Relaxed structures: R3m BaTiO3(11-20) on P-3m1 BaMg2As2(0001)

4 cells of BaTiO3(11-20) on 5 of BaMg2As2(0001), with [1-10-1] along [1-100]; the film is strained by −1.4% and −3.3% in the plane and +1.9% along its normal. The learned potential PET-MAD placed the film on the substrate, for up to three pairs of terminations. DFT then relaxed up to 6 Å on each side of the interface, with the rest of the substrate held and the rest of the film rigid, and the same atoms of each slab alone.

The interface (30 As, 43 Ba, 30 Mg, 84 O and 28 Ti atoms), relaxed in r2SCAN+rVV10:
215
Lattice="0 7.7389 0 -11.1701 -3.8694 0 0 0 56" pbc="T T F"
Mg -8.941 -2.578 6.629
Mg -6.707 1.292 6.629
Mg -2.239 1.292 6.629
Mg -4.473 5.161 6.629
Mg -0.004 5.161 6.629
As -6.705 -1.29 7.205
As -8.939 2.58 7.205
As -4.471 2.58 7.205
As -0.003 2.58 7.205
As -2.237 6.449 7.205
Ba -11.168 -3.865 9.403
Ba -8.934 0.005 9.403
Ba -4.466 0.005 9.403
Ba -6.7 3.874 9.403
Ba -2.232 3.874 9.403
As -8.936 -2.58 11.509
As -6.702 1.29 11.509
As -2.234 1.29 11.509
As -4.468 5.159 11.509
As 0 5.159 11.509
Mg -6.702 -1.29 12.307
Mg -8.936 2.58 12.307
Mg -4.468 2.58 12.307
Mg 0 2.58 12.307
Mg -2.234 6.449 12.307
Mg -8.936 -2.58 14.204
Mg -6.702 1.29 14.204
Mg -2.234 1.29 14.204
Mg -4.468 5.159 14.204
Mg 0 5.159 14.204
As -6.702 -1.29 15.003
As -8.936 2.58 15.003
As -4.468 2.58 15.003
As 0 2.58 15.003
As -2.234 6.449 15.003
Ba -8.936 0 17.12
Ba -4.468 0 17.12
Ba 0 0 17.12
Ba -6.702 3.869 17.12
Ba -2.234 3.869 17.12
As -8.936 -2.58 19.237
As -6.702 1.29 19.237
As -2.234 1.29 19.237
As -4.468 5.159 19.237
As 0 5.159 19.237
Mg -6.702 -1.29 20.036
Mg -8.936 2.58 20.036
Mg -4.468 2.58 20.036
Mg 0 2.58 20.036
Mg -2.234 6.449 20.036
Mg -8.936 -2.58 21.933
Mg -6.702 1.29 21.933
Mg -2.234 1.29 21.933
Mg -4.468 5.159 21.933
Mg 0 5.159 21.933
As -6.702 -1.29 22.731
As -8.936 2.58 22.731
As -4.468 2.58 22.731
As 0 2.58 22.731
As -2.234 6.449 22.731
Ba -4.462 -0.093 24.805
Ba -6.751 3.923 24.803
Ba -2.182 3.911 24.833
Ba -8.973 0.005 24.912
Ba -11.136 3.875 24.92
As -6.631 1.266 26.731
As -2.331 1.254 26.823
As -9.088 -2.505 27.148
As -10.921 1.38 27.237
Mg -4.509 2.575 27.304
As -4.419 5.18 27.306
Mg -6.801 -1.231 27.745
Mg -8.524 2.717 27.77
Mg -0.375 2.698 27.834
Mg -2.019 6.502 27.771
O -1.43 2.849 29.547
O -7.268 -1.03 29.628
O -7.667 2.779 29.669
O -1.955 6.646 29.735
Ba -3.255 0.932 30.55
Ba -8.898 -2.938 30.643
Ba -3.306 4.658 30.635
Ba -8.931 0.783 30.67
O -5.914 0.912 30.887
Ti -6.366 2.784 30.946
O -5.986 4.687 30.932
Ti -6.197 -1.075 31.04
O -0.367 0.825 30.968
Ti -0.691 6.65 31.041
Ti -0.614 2.789 31.109
O -0.378 4.754 31.068
O -4.533 -1.07 32.198
O -10.168 -1.087 32.297
O -7.43 -1.053 32.346
O -10.151 2.805 32.273
O -4.628 2.796 32.302
O -1.935 2.767 32.319
O -7.455 2.765 32.372
O -1.83 6.681 32.428
Ti -3.4 -1.075 33.725
Ti -9.001 2.791 33.721
Ti -3.446 2.788 33.717
O -3.263 4.732 33.748
O -8.829 -3.003 33.764
Ti -8.973 -1.079 33.782
O -8.849 0.852 33.762
Ba -6.107 0.871 33.783
O -3.272 0.858 33.771
Ba -0.532 0.855 33.811
Ba -6.112 4.71 33.779
Ba -0.537 4.727 33.82
O -4.681 -1.077 35.116
O -10.259 2.799 35.136
O -10.243 -1.075 35.152
O -7.46 -1.071 35.229
O -7.451 2.795 35.24
O -4.673 2.802 35.152
O -1.856 2.798 35.237
O -1.879 6.666 35.247
Ba -8.925 -3.019 36.633
Ti -6.211 -1.109 36.634
Ba -8.925 0.85 36.633
O -6.035 0.877 36.637
Ba -3.34 0.85 36.633
O -0.45 0.876 36.637
Ti -6.211 2.761 36.634
Ti -0.626 2.761 36.634
O -6.035 4.746 36.637
Ba -3.34 4.72 36.633
O -0.45 4.746 36.637
Ti -0.626 6.63 36.634
O -7.442 -1.058 38.046
O -7.442 2.812 38.046
O -1.857 2.812 38.046
O -1.857 6.681 38.046
O -10.234 -1.059 38.108
O -4.649 -1.059 38.108
O -10.234 2.81 38.108
O -4.649 2.81 38.108
O -8.827 -2.993 39.518
Ti -9.003 -1.109 39.515
Ti -3.418 -1.108 39.515
O -8.827 0.876 39.518
Ba -6.132 0.85 39.514
O -3.242 0.877 39.518
Ba -0.547 0.85 39.514
Ti -9.003 2.761 39.515
Ti -3.418 2.761 39.515
Ba -6.132 4.72 39.514
O -3.242 4.746 39.518
Ba -0.547 4.72 39.514
O -10.235 -1.058 40.927
O -4.649 -1.058 40.927
O -10.235 2.812 40.927
O -4.649 2.812 40.927
O -7.442 -1.059 40.989
O -7.442 2.81 40.989
O -1.857 2.81 40.989
O -1.857 6.68 40.989
Ba -8.925 -3.019 42.395
Ti -6.211 -1.109 42.396
Ba -8.925 0.85 42.395
O -6.035 0.877 42.398
Ba -3.34 0.85 42.395
O -0.45 0.876 42.398
Ti -6.211 2.761 42.396
Ti -0.626 2.761 42.396
O -6.035 4.746 42.398
Ba -3.34 4.72 42.395
O -0.45 4.746 42.398
Ti -0.626 6.63 42.396
O -7.442 -1.058 43.807
O -7.442 2.812 43.807
O -1.857 2.812 43.807
O -1.857 6.681 43.807
O -10.234 -1.059 43.87
O -4.649 -1.059 43.87
O -10.234 2.81 43.87
O -4.649 2.81 43.87
Ba -6.119 0.863 45.239
Ba -0.534 0.863 45.239
Ba -6.119 4.733 45.239
Ba -0.534 4.733 45.239
O -8.839 -2.994 45.285
Ti -9.008 -1.077 45.297
Ti -3.423 -1.077 45.297
O -8.839 0.875 45.285
O -3.254 0.875 45.285
Ti -9.008 2.793 45.297
Ti -3.423 2.793 45.297
O -3.254 4.744 45.285
O -10.184 -1.063 46.736
O -7.452 -1.064 46.67
O -4.599 -1.063 46.736
O -10.184 2.806 46.736
O -7.452 2.805 46.67
O -4.599 2.806 46.736
O -1.867 2.805 46.67
O -1.867 6.674 46.67
Ti -6.322 -1.063 48.08
Ti -6.322 2.806 48.08
Ti -0.737 2.806 48.08
Ti -0.737 6.676 48.08
O -5.926 0.871 48.194
O -0.341 0.871 48.194
O -5.926 4.74 48.194
O -0.341 4.74 48.194
Ba -8.902 -2.999 48.284
Ba -8.902 0.871 48.284
Ba -3.316 0.871 48.284
Ba -3.316 4.74 48.284
O -7.52 -1.064 49.346
O -7.52 2.806 49.346
O -1.935 2.806 49.346
O -1.935 6.675 49.346

The strained slab of R3m BaTiO3(11-20) alone (28 Ba, 84 O and 28 Ti atoms), relaxed in r2SCAN+rVV10:
140
Lattice="0 7.7389 0 -11.1701 -3.8694 0 0 0 33.6" pbc="T T F"
O -7.545 -1.054 6.982
O -7.545 2.816 6.982
O -1.96 2.815 6.982
O -1.961 6.685 6.982
Ba -8.914 0.88 8.05
Ba -8.914 -2.989 8.054
O -5.941 0.881 8.126
Ba -3.329 0.881 8.052
O -0.356 0.881 8.127
Ba -3.329 4.75 8.052
O -5.941 4.75 8.127
O -0.356 4.75 8.126
Ti -6.334 -1.054 8.233
Ti -6.334 2.815 8.233
Ti -0.749 2.815 8.233
Ti -0.75 6.684 8.233
O -10.193 -1.053 9.579
O -4.608 -1.053 9.579
O -10.193 2.816 9.579
O -4.608 2.816 9.579
O -7.458 -1.054 9.654
O -7.458 2.816 9.654
O -1.873 2.816 9.654
O -1.873 6.685 9.654
O -8.851 -2.987 11.031
Ti -9.015 -1.057 11.025
Ti -3.43 -1.057 11.025
O -8.851 0.882 11.032
O -3.266 0.882 11.031
Ti -9.015 2.812 11.025
Ti -3.43 2.812 11.025
O -3.266 4.751 11.031
Ba -6.125 0.878 11.066
Ba -0.539 0.878 11.066
Ba -6.125 4.747 11.066
Ba -0.539 4.747 11.066
O -10.262 -1.051 12.43
O -4.677 -1.051 12.43
O -10.262 2.819 12.43
O -4.677 2.819 12.43
O -7.461 -1.051 12.524
O -7.461 2.819 12.524
O -1.876 2.818 12.524
O -1.876 6.688 12.524
Ba -8.932 -2.999 13.918
Ti -6.218 -1.088 13.918
Ba -8.932 0.871 13.918
O -6.043 0.897 13.921
Ba -3.347 0.871 13.918
O -0.457 0.897 13.921
Ti -6.218 2.782 13.918
Ti -0.633 2.781 13.918
Ba -3.347 4.74 13.918
O -6.043 4.767 13.921
O -0.457 4.767 13.921
Ti -0.633 6.651 13.918
O -7.45 -1.037 15.33
O -7.45 2.833 15.33
O -1.865 2.833 15.33
O -1.865 6.702 15.33
O -10.242 -1.039 15.393
O -4.657 -1.039 15.393
O -10.242 2.831 15.393
O -4.657 2.831 15.393
O -8.835 -2.972 16.802
Ti -9.011 -1.088 16.799
Ti -3.426 -1.088 16.799
O -8.835 0.897 16.802
Ba -6.14 0.871 16.798
O -3.25 0.897 16.802
Ba -0.555 0.871 16.798
Ti -9.011 2.781 16.799
Ti -3.426 2.781 16.799
Ba -6.14 4.74 16.798
Ba -0.555 4.74 16.798
O -3.25 4.767 16.802
O -10.242 -1.037 18.211
O -4.657 -1.037 18.211
O -10.242 2.833 18.211
O -4.657 2.833 18.211
O -7.449 -1.039 18.273
O -7.449 2.831 18.273
O -1.864 2.831 18.273
O -1.864 6.7 18.273
Ba -8.932 -2.999 19.679
Ti -6.218 -1.088 19.68
Ba -8.932 0.871 19.679
O -6.043 0.897 19.683
Ba -3.347 0.871 19.679
O -0.457 0.897 19.683
Ti -6.218 2.782 19.68
Ti -0.633 2.781 19.68
Ba -3.347 4.74 19.679
O -6.043 4.767 19.683
O -0.457 4.767 19.683
Ti -0.633 6.651 19.68
O -7.45 -1.037 21.092
O -7.45 2.833 21.092
O -1.865 2.833 21.092
O -1.865 6.702 21.092
O -10.242 -1.039 21.154
O -4.657 -1.039 21.154
O -10.242 2.831 21.154
O -4.657 2.831 21.154
Ba -6.127 0.884 22.523
Ba -0.542 0.884 22.523
Ba -6.127 4.753 22.523
Ba -0.542 4.753 22.523
O -8.846 -2.974 22.569
Ti -9.016 -1.056 22.581
Ti -3.431 -1.056 22.581
O -8.846 0.895 22.569
O -3.261 0.896 22.569
Ti -9.016 2.814 22.581
Ti -3.431 2.814 22.581
O -3.261 4.765 22.569
O -10.192 -1.043 24.02
O -7.46 -1.044 23.954
O -4.606 -1.043 24.02
O -10.192 2.827 24.02
O -7.46 2.826 23.954
O -4.606 2.827 24.02
O -1.875 2.826 23.954
O -1.875 6.695 23.954
Ti -6.33 -1.042 25.364
Ti -6.33 2.827 25.364
Ti -0.745 2.827 25.364
Ti -0.745 6.696 25.364
O -5.934 0.892 25.478
O -0.349 0.892 25.478
O -5.934 4.761 25.478
O -0.349 4.761 25.478
Ba -8.909 -2.978 25.568
Ba -8.909 0.892 25.568
Ba -3.324 0.892 25.568
Ba -3.324 4.761 25.568
O -7.528 -1.043 26.63
O -7.528 2.826 26.63
O -1.943 2.826 26.63
O -1.943 6.696 26.63
